Relaxed point defects in ZnBeTe2 (I-42d)

Each is one defect in a periodic cell, named by the atoms that it adds and removes. Nearby atoms may have rearranged, and its site needn't be the most stable one. Unless it was free, the lattice is the bulk crystal's, which may come from another functional.

One Zn vacancy (Be16Te32Zn15), relaxed in r2SCAN+rVV10:
63
Lattice="-11.744 0 0 0 -11.744 0 17.616 17.616 11.6356" pbc="T T T"
Be -8.839 -8.85 0.02
Zn -5.872 -5.872 0
Zn 0 -5.872 0.004
Be -2.905 -2.894 0.02
Te -1.555 -1.381 1.349
Te 1.555 1.381 1.349
Te -7.499 -7.348 1.454
Te -1.611 -7.349 1.462
Te -4.245 -4.396 1.454
Te 1.611 -4.395 1.462
Te -7.497 -1.465 1.452
Te -4.247 1.465 1.452
Zn -0.058 -2.877 2.844
Zn 0.058 2.877 2.844
Be -2.927 -5.87 2.905
Be 2.927 -5.874 2.905
Zn -5.873 -2.928 2.903
Be -2.897 -0.039 2.864
Be 2.897 0.039 2.864
Zn -5.871 2.928 2.903
Te 1.461 -1.314 4.346
Te -1.461 1.314 4.346
Te 4.402 -4.556 4.361
Te -1.462 -4.541 4.356
Te -4.394 -1.318 4.36
Te 4.394 1.318 4.36
Te 1.462 4.541 4.356
Te -4.402 4.556 4.361
Zn 2.926 -2.928 5.811
Be 0 0 5.808
Be 5.872 0 5.818
Zn -2.926 2.928 5.811
Zn 2.944 2.946 5.824
Be 0 5.872 5.818
Be 5.872 5.872 5.827
Zn 8.8 8.798 5.824
Te 1.316 1.47 7.274
Te 7.19 1.478 7.276
Te 4.558 4.411 7.289
Te 10.413 4.41 7.279
Te 1.331 7.334 7.279
Te 7.186 7.333 7.289
Te 4.554 10.266 7.276
Te 10.428 10.274 7.274
Be 11.742 2.945 8.73
Be 11.746 8.799 8.73
Zn 2.944 11.745 8.732
Zn 8.8 11.743 8.732
Be 5.911 2.975 8.772
Zn 8.749 5.814 8.791
Zn 2.995 5.93 8.791
Be 5.833 8.769 8.772
Te 13.221 4.261 10.174
Te 10.267 7.483 10.174
Te 7.337 10.119 10.183
Te 13.22 10.117 10.181
Te 4.407 13.369 10.183
Te 10.268 13.371 10.181
Te 7.253 4.317 10.286
Te 4.491 7.427 10.286
Zn 11.744 5.872 11.632
Be 14.722 8.777 11.616
Be 8.766 14.711 11.616
